Relaxed structures: P21/c Sr2B2O5(101) on Pnma YAlO3(001)

1 cell of Sr2B2O5(101) on 2 of YAlO3(001), with [010] along [100]; the film is strained by +1.5% and −0.5% in the plane and −0.6% along its normal. The learned potential PET-MAD placed the film on the substrate, for up to three pairs of terminations. DFT then relaxed up to 6 Å on each side of the interface, with the rest of the substrate held and the rest of the film rigid, and the same atoms of each slab alone.

The interface (28 Al, 24 B, 144 O, 24 Sr and 28 Y atoms), relaxed in r2SCAN+rVV10:
248
Lattice="5.3082 0 0 0 14.7174 0 0 0 50.4" pbc="T T F"
O 1.717 0.129 7.064
O 1.718 3.551 7.061
O 1.717 7.488 7.064
O 1.718 10.91 7.061
O 0.017 5.519 7.603
O 0.017 12.878 7.603
Y 2.765 1.843 7.899
Y 2.428 5.521 7.869
Y 2.765 9.202 7.899
Y 2.428 12.88 7.869
Al 0.158 3.725 8.026
Al 0.158 7.313 8.027
Al 0.158 11.084 8.026
Al 0.158 14.672 8.027
O 5.098 1.84 8.096
O 5.098 9.199 8.096
O 3.788 3.954 8.988
O 3.788 7.083 8.99
O 3.788 11.312 8.988
O 3.788 14.441 8.99
O 1.081 3.957 9.579
O 1.083 7.078 9.578
O 1.081 11.316 9.579
O 1.083 14.437 9.578
O 2.512 1.839 10.111
O 2.512 9.198 10.111
Al 2.664 0.001 10.543
Al 2.664 3.677 10.543
Y 5.016 5.519 10.457
Al 2.664 7.36 10.543
Al 2.664 11.036 10.543
Y 5.016 12.877 10.457
Y 0.253 1.839 10.597
Y 0.253 9.198 10.597
O 2.791 5.518 10.968
O 2.791 12.877 10.968
O 4.205 0.337 11.615
O 4.205 3.342 11.615
O 4.205 7.696 11.615
O 4.205 10.7 11.615
O 1.565 0.328 12.086
O 1.565 3.35 12.085
O 1.565 7.687 12.086
O 1.565 10.709 12.085
O 0.111 5.519 12.7
O 0.111 12.878 12.7
Al 0 0 13.13
Y 2.93 1.84 13.069
Al 0 3.679 13.13
Al 0 7.359 13.13
Y 2.93 9.198 13.069
Al 0 11.038 13.13
Y 2.378 5.519 13.19
Y 2.378 12.878 13.19
O 5.197 1.84 13.559
O 5.197 9.198 13.559
O 3.752 4.001 14.196
O 3.752 7.037 14.196
O 3.752 11.36 14.196
O 3.752 14.395 14.196
O 1.098 4.001 14.647
O 1.098 7.037 14.647
O 1.098 11.36 14.647
O 1.098 14.395 14.647
O 2.543 1.84 15.284
O 2.543 9.198 15.284
Al 2.654 0 15.714
Al 2.654 3.679 15.714
Y 5.032 5.519 15.653
Al 2.654 7.359 15.714
Al 2.654 11.038 15.714
Y 5.032 12.878 15.653
Y 0.276 1.84 15.774
Y 0.276 9.198 15.774
O 2.765 5.519 16.143
O 2.765 12.878 16.143
O 4.21 0.322 16.78
O 4.21 3.357 16.78
O 4.21 7.681 16.78
O 4.21 10.716 16.78
O 1.556 0.322 17.232
O 1.556 3.357 17.232
O 1.556 7.681 17.232
O 1.556 10.716 17.232
O 0.111 5.519 17.868
O 0.111 12.878 17.868
Y 2.93 1.84 18.237
Y 2.93 9.198 18.237
Al 0 0 18.298
Al 0 3.679 18.298
Al 0 7.359 18.298
Al 0 11.038 18.298
Y 2.378 5.519 18.358
Y 2.378 12.878 18.358
O 5.197 1.84 18.727
O 5.197 9.198 18.727
O 3.744 11.35 19.346
O 3.752 4.024 19.372
O 3.741 7.043 19.361
O 3.767 14.381 19.382
O 1.119 4.013 19.837
O 1.096 7.019 19.8
O 1.095 11.377 19.797
O 1.121 14.384 19.825
O 2.563 1.838 20.499
O 2.492 9.203 20.473
Al 2.634 11.068 20.838
Al 2.688 0 20.925
Al 2.675 3.695 20.935
Y 5.063 5.489 20.876
Al 2.623 7.307 20.867
Y 0.258 9.197 20.862
Y 5.07 12.914 20.863
Y 0.304 1.821 21.025
O 2.803 12.86 21.337
O 2.805 5.533 21.407
O 4.28 3.403 21.91
O 4.16 7.77 21.868
O 4.179 10.665 21.857
O 4.27 0.228 21.975
O 1.438 7.643 22.341
O 1.598 0.247 22.441
O 1.475 10.813 22.357
O 1.584 3.4 22.48
O 0.11 5.617 23.183
Y 2.732 9.178 23.211
O 0.132 12.796 23.222
Al 5.154 10.972 23.342
Al 5.148 7.437 23.351
Al 5.283 3.728 23.51
Y 2.969 1.88 23.572
Y 2.461 12.839 23.568
Al 0.063 14.669 23.56
O 5.277 1.805 23.799
Y 2.534 5.471 23.77
O 0.268 9.232 23.972
O 3.603 11.041 24.345
O 3.71 3.814 24.441
O 3.643 7.41 24.38
O 3.71 14.477 24.549
O 1.028 4.036 25.1
O 1.339 14.421 25.077
B 2.711 14.67 25.675
O 2.827 1.334 26.131
Sr 0.332 1.823 26.093
B 0.646 4.87 26.137
O 1.387 6.102 26.09
Sr 4.261 9.445 26.068
O 1.451 11.734 26.61
O 3.006 13.623 26.731
B 1.338 7.348 26.789
O 2.485 8.053 26.929
B 2.697 12.231 26.884
O 5.127 4.497 27.126
O 0.197 7.818 27.344
O 3.66 11.439 27.476
Sr 0.034 13.324 27.903
Sr 3.381 2.831 28.077
Sr 3.807 6.431 28.324
Sr 1.521 9.89 28.296
O 5.227 1.23 28.581
B 0.754 1.979 29.37
O 2.277 4.608 29.424
O 2.01 1.642 29.713
B 0.943 4.545 29.705
O 1.831 12.621 29.689
O 0.231 3.273 29.75
O 3.031 8.311 29.864
B 3.049 12.047 29.91
O 0.157 5.6 30.049
B 3.76 9.442 30.035
O 5.114 9.525 30.037
O 4.181 12.759 30.137
O 2.964 10.632 30.165
Sr 2.891 14.665 31.149
Sr 0.934 7.64 31.3
Sr 0.491 11.403 31.465
Sr 3.844 4.373 31.613
O 2.536 6.42 32.689
O 1.78 9.589 32.735
O 1.235 13.381 32.829
O 1.26 0.984 32.896
O 2.237 3.098 32.902
B 3.728 7.008 32.924
B 3.126 9.624 32.904
B 1.076 2.393 32.964
O 4.889 6.303 32.984
O 3.913 8.417 32.989
B 0.471 14.496 32.984
O 3.894 10.737 33.061
O 5.192 2.98 33.199
O 4.433 14.536 33.153
Sr 1.188 5.028 34.272
Sr 3.144 12.718 34.421
Sr 3.591 1.764 34.592
Sr 0.238 9.455 34.737
O 1.543 11.5 35.812
O 2.301 14.666 35.858
O 2.842 3.747 35.951
O 2.823 6.067 36.021
O 1.844 8.18 36.029
B 0.352 12.089 36.046
B 0.955 14.704 36.028
B 3.609 4.861 36.107
B 3.006 7.476 36.087
O 4.499 11.384 36.108
O 0.166 13.499 36.111
O 0.19 1.102 36.188
O 4.955 4.898 36.273
O 4.198 8.065 36.319
Sr 2.891 10.11 37.396
Sr 0.934 3.085 37.547
Sr 0.491 6.848 37.712
Sr 3.844 14.535 37.86
O 2.567 1.846 38.866
O 1.802 5.027 38.944
B 3.734 2.459 39.119
O 3.928 3.872 39.13
B 3.146 5.088 39.123
O 1.329 8.841 39.052
O 1.262 11.176 39.126
B 0.524 9.925 39.208
B 1.015 12.591 39.235
O 2.141 13.351 39.23
O 4.907 1.782 39.262
O 3.897 6.193 39.352
O 4.485 9.903 39.356
O 5.101 13.105 39.458
Sr 1.194 0.603 40.656
Sr 3.48 11.749 40.719
Sr 3.148 8.148 40.801
Sr 0.321 4.527 40.889
O 2.123 3.19 41.851
O 3.244 1.125 42.006
O 1.965 10.123 42.029
O 1.6 6.636 42.08
O 0.089 8.551 42.09
B 3.285 2.527 42.164
B 0.365 7.186 42.23
B 0.644 9.868 42.165
O 4.586 6.384 42.395
O 5.039 10.857 42.384
O 2.895 13.566 42.372
B 3.806 14.591 42.364
O 4.362 3.214 42.609
O 5.127 14.42 42.564
Sr 2.932 5.038 43.247
Sr 1.028 12.536 43.297

The strained slab of P21/c Sr2B2O5(101) alone (24 B, 60 O and 24 Sr atoms), relaxed in r2SCAN+rVV10:
108
Lattice="5.3082 0 0 0 14.7174 0 0 0 30.72" pbc="T T F"
Sr 0.377 1.937 6.616
Sr 3.788 9.425 6.625
O 2.357 11.254 7.225
O 1.581 0.037 7.293
O 2.121 8.095 7.447
O 3.807 0.909 7.501
O 1.7 3.625 7.47
B 2.904 14.594 7.499
B 1.037 7.29 7.63
B 0.777 4.604 7.692
B 3.428 11.94 7.691
O 4.767 4.332 7.827
O 1.319 5.926 7.751
O 5.111 7.836 7.793
O 3.483 13.342 7.827
O 4.58 11.269 8.028
Sr 1.095 9.951 8.976
Sr 3.566 6.317 9.054
Sr 3.234 2.72 9.154
Sr 0.199 13.864 9.212
O 1.604 1.354 10.383
O 2.229 4.564 10.502
O 2.822 8.275 10.493
O 4.563 1.12 10.647
B 0.386 1.874 10.623
B 0.879 4.543 10.647
O 1.802 12.678 10.583
O 0.143 3.291 10.727
B 3.573 9.38 10.73
O 2.787 10.591 10.737
B 2.977 12.005 10.74
O 0.072 5.628 10.796
O 4.917 9.444 10.907
O 4.143 12.622 10.995
Sr 2.868 14.648 12.001
Sr 0.91 7.623 12.152
Sr 0.467 11.386 12.316
Sr 3.82 4.356 12.465
O 2.512 6.404 13.541
O 1.756 9.572 13.587
O 1.236 0.967 13.748
O 1.211 13.364 13.681
B 1.052 2.376 13.816
O 2.213 3.081 13.754
O 4.865 6.286 13.836
B 3.704 6.991 13.776
O 3.889 8.401 13.841
B 3.102 9.607 13.756
B 0.447 14.48 13.836
O 3.87 10.72 13.913
O 4.41 14.519 14.005
O 5.168 2.964 14.051
Sr 1.164 5.011 15.124
Sr 3.12 12.701 15.273
Sr 3.567 1.747 15.444
Sr 0.215 9.438 15.589
O 1.519 11.483 16.664
O 2.277 14.649 16.71
O 2.818 3.73 16.803
O 2.799 6.051 16.872
B 2.982 7.459 16.939
O 1.82 8.164 16.881
B 0.328 12.072 16.898
B 0.932 14.688 16.88
O 0.166 1.085 17.04
B 3.585 4.844 16.959
O 4.475 11.368 16.96
O 0.142 13.482 16.963
O 4.931 4.881 17.125
O 4.174 8.049 17.171
Sr 2.868 10.093 18.248
Sr 0.91 3.068 18.399
Sr 0.467 6.831 18.564
Sr 3.82 14.519 18.712
O 2.543 1.83 19.718
O 1.778 5.011 19.797
O 1.305 8.824 19.904
B 3.71 2.443 19.971
O 3.904 3.855 19.982
B 3.122 5.072 19.975
O 1.238 11.159 19.978
O 4.883 1.765 20.114
B 0.5 9.909 20.06
B 0.991 12.574 20.087
O 2.118 13.334 20.082
O 3.873 6.176 20.204
O 4.461 9.886 20.208
O 5.077 13.088 20.31
Sr 1.17 0.586 21.508
Sr 3.456 11.732 21.571
Sr 0.297 4.51 21.741
Sr 3.124 8.131 21.653
O 2.099 3.174 22.703
O 3.22 1.109 22.858
O 1.576 6.619 22.932
O 0.065 8.535 22.942
O 1.941 10.106 22.881
B 3.261 2.511 23.016
B 0.62 9.852 23.017
B 0.341 7.17 23.082
O 4.562 6.367 23.247
O 5.015 10.84 23.235
O 2.872 13.549 23.224
B 3.782 14.574 23.216
O 5.103 14.403 23.416
O 4.339 3.197 23.461
Sr 2.908 5.021 24.099
Sr 1.004 12.519 24.149

The interface (28 Al, 24 B, 144 O, 24 Sr and 28 Y atoms), relaxed in r2SCAN+rVV10:
248
Lattice="5.3082 0 0 0 14.7174 0 0 0 50.4" pbc="T T F"
O 3.392 0.106 6.707
O 3.392 7.465 6.707
O 1.704 3.605 6.795
O 1.704 10.964 6.795
O 0.145 5.619 7.307
O 0.145 12.978 7.307
Y 2.457 5.644 7.635
Y 2.457 13.003 7.635
Y 2.761 1.975 7.693
Al 4.95 7.308 7.735
Y 2.761 9.334 7.693
Al 4.95 14.667 7.735
Al 0.192 3.791 7.778
Al 0.192 11.149 7.778
O 5.194 1.831 7.901
O 5.194 9.19 7.901
O 3.8 3.99 8.664
O 3.8 11.349 8.664
O 3.868 6.945 9.09
O 1.193 7.127 9.121
O 3.868 14.304 9.09
O 1.193 14.486 9.121
O 1.087 3.94 9.361
O 1.087 11.298 9.361
O 2.57 1.857 9.921
O 2.57 9.215 9.921
Y 0.251 1.824 10.349
Y 5.096 5.529 10.296
Y 0.251 9.183 10.349
Y 5.096 12.888 10.296
Al 2.662 3.687 10.362
Al 2.661 7.352 10.368
Al 2.662 11.046 10.362
Al 2.661 14.711 10.368
O 2.75 5.495 10.81
O 2.75 12.854 10.81
O 4.232 3.365 11.389
O 4.232 10.724 11.389
O 4.185 0.361 11.488
O 4.185 7.72 11.488
O 1.52 0.319 11.833
O 1.52 7.678 11.833
O 1.568 3.343 11.896
O 1.568 10.701 11.896
O 0.111 5.519 12.515
O 0.111 12.878 12.515
Al 0 0 12.944
Y 2.93 1.84 12.883
Al 0 3.679 12.944
Al 0 7.359 12.944
Y 2.93 9.198 12.883
Al 0 11.038 12.944
Y 2.378 5.519 13.005
Y 2.378 12.878 13.005
O 5.197 1.84 13.373
O 5.197 9.198 13.373
O 3.752 4.001 14.01
O 3.752 7.037 14.01
O 3.752 11.36 14.01
O 3.752 14.395 14.01
O 1.098 4.001 14.462
O 1.098 7.037 14.462
O 1.098 11.36 14.462
O 1.098 14.395 14.462
O 2.543 1.84 15.099
O 2.543 9.198 15.099
Al 2.654 0 15.528
Al 2.654 3.679 15.528
Y 5.032 5.519 15.467
Al 2.654 7.359 15.528
Al 2.654 11.038 15.528
Y 5.032 12.878 15.467
Y 0.276 1.84 15.589
Y 0.276 9.198 15.589
O 2.765 5.519 15.957
O 2.765 12.878 15.957
O 4.21 0.322 16.594
O 4.21 3.357 16.594
O 4.21 7.681 16.594
O 4.21 10.716 16.594
O 1.556 0.322 17.046
O 1.556 3.357 17.046
O 1.556 7.681 17.046
O 1.556 10.716 17.046
O 0.111 5.519 17.683
O 0.111 12.878 17.683
Al 0 0 18.112
Y 2.93 1.84 18.051
Al 0 3.679 18.112
Al 0 7.359 18.112
Y 2.93 9.198 18.051
Al 0 11.038 18.112
Y 2.378 5.519 18.173
Y 2.378 12.878 18.173
O 5.197 1.84 18.541
O 5.197 9.198 18.541
O 3.767 11.404 19.139
O 3.757 4.035 19.158
O 3.728 7.045 19.173
O 3.755 14.346 19.217
O 1.115 7.044 19.631
O 1.133 14.363 19.609
O 1.111 3.983 19.688
O 1.123 11.349 19.682
O 2.556 1.869 20.219
O 2.534 9.251 20.311
Y 5.02 5.513 20.628
Al 2.759 11.053 20.602
Y 0.272 1.828 20.741
Al 2.704 3.652 20.688
Y 5.045 12.935 20.663
Al 2.677 0.033 20.783
Al 2.663 7.387 20.792
Y 0.293 9.131 20.75
O 2.73 5.484 21.22
O 2.63 12.754 21.359
O 4.223 3.352 21.648
O 4.312 7.587 21.644
O 4.298 10.786 21.597
O 4.296 0.161 21.702
O 1.533 0.534 22.07
O 1.493 7.743 22.237
O 1.444 3.25 22.704
O 0.102 5.382 22.879
Al 0.206 0.056 23.145
O 1.198 10.512 23.15
O 5.237 12.912 23.131
Al 5.005 3.553 23.237
Al 5.228 7.134 23.186
Al 4.904 11.153 23.198
Y 2.36 5.506 23.451
Y 2.252 12.475 23.741
O 4.864 1.583 23.877
Y 2.614 1.833 24.036
O 3.682 7.243 24.087
O 3.625 3.918 24.318
Y 2.322 8.921 24.287
O 3.676 10.816 24.324
O 1.63 14.463 24.355
O 0.975 7.215 24.671
O 1.856 12.138 26.15
O 2.124 1.663 26.337
Sr 4.486 6.999 26.292
O 2.867 8.992 26.534
Sr 0.762 14.353 26.463
B 3.108 12.239 26.696
O 3.806 13.41 26.772
B 1.273 2.465 27.072
B 3.86 9.747 27.1
O 1.837 3.712 27.389
O 2.735 5.854 27.39
O 3.709 11.132 27.351
O 0.081 2.029 27.544
B 1.626 5.089 27.487
O 5.019 9.194 27.561
O 0.425 5.625 27.796
Sr 3.522 0.578 28.39
Sr 1.592 7.798 28.481
Sr 0.532 11.51 28.589
Sr 4.093 4.123 28.725
O 1.588 13.926 29.031
B 0.59 14.411 29.824
O 2.669 2.225 29.963
O 4.761 13.69 30.036
O 2.201 10.485 30.071
B 1.327 2.252 30.185
O 0.577 1.016 30.328
O 3.368 6.058 30.261
B 4.067 7.207 30.33
O 3.243 8.412 30.254
B 3.389 9.827 30.251
O 0.578 3.357 30.415
O 0.105 7.343 30.432
O 4.532 10.485 30.536
Sr 3.275 12.464 31.516
Sr 1.318 5.438 31.667
Sr 0.874 9.201 31.832
Sr 4.228 2.171 31.98
O 2.919 4.219 33.056
O 2.164 7.387 33.102
O 1.618 11.179 33.196
B 1.459 0.192 33.331
O 2.62 0.896 33.269
B 4.111 4.806 33.291
B 3.51 7.423 33.271
O 1.643 13.5 33.264
O 5.272 4.102 33.351
O 4.296 6.216 33.356
O 4.277 8.536 33.428
B 0.855 12.295 33.351
O 4.817 12.334 33.52
O 0.267 0.779 33.566
Sr 1.572 2.826 34.639
Sr 3.527 10.517 34.788
Sr 3.974 14.28 34.959
Sr 0.622 7.254 35.104
O 1.927 9.298 36.179
O 2.684 12.465 36.225
O 3.225 1.545 36.318
O 3.206 3.866 36.388
O 2.227 5.979 36.396
B 0.735 9.887 36.413
B 1.339 12.503 36.395
B 3.992 2.659 36.474
B 3.389 5.274 36.454
O 4.882 9.183 36.475
O 0.55 11.297 36.479
O 0.03 2.697 36.64
O 0.574 13.618 36.555
O 4.581 5.864 36.686
Sr 3.275 7.909 37.763
Sr 1.318 0.883 37.914
Sr 0.874 4.646 38.079
Sr 4.228 12.334 38.227
O 2.95 14.363 39.233
O 2.185 2.826 39.312
O 1.712 6.639 39.419
B 4.117 0.258 39.486
O 4.311 1.671 39.497
B 3.53 2.887 39.49
O 1.646 8.975 39.493
B 0.907 7.724 39.575
B 1.398 10.389 39.602
O 2.525 11.149 39.597
O 5.29 14.298 39.629
O 4.28 3.991 39.719
O 4.868 7.702 39.724
O 0.176 10.903 39.825
Sr 1.577 13.119 41.023
Sr 3.864 9.547 41.086
Sr 3.531 5.947 41.168
Sr 0.704 2.325 41.256
O 2.506 0.989 42.218
O 1.983 4.434 42.447
O 2.348 7.921 42.396
O 3.627 13.641 42.373
B 3.668 0.326 42.531
O 0.472 6.35 42.458
B 1.027 7.667 42.532
B 0.748 4.985 42.597
O 3.279 11.364 42.739
B 4.189 12.389 42.731
O 4.969 4.182 42.762
O 0.114 8.655 42.751
O 0.202 12.218 42.931
O 4.746 1.012 42.976
Sr 3.315 2.837 43.614
Sr 1.411 10.335 43.664
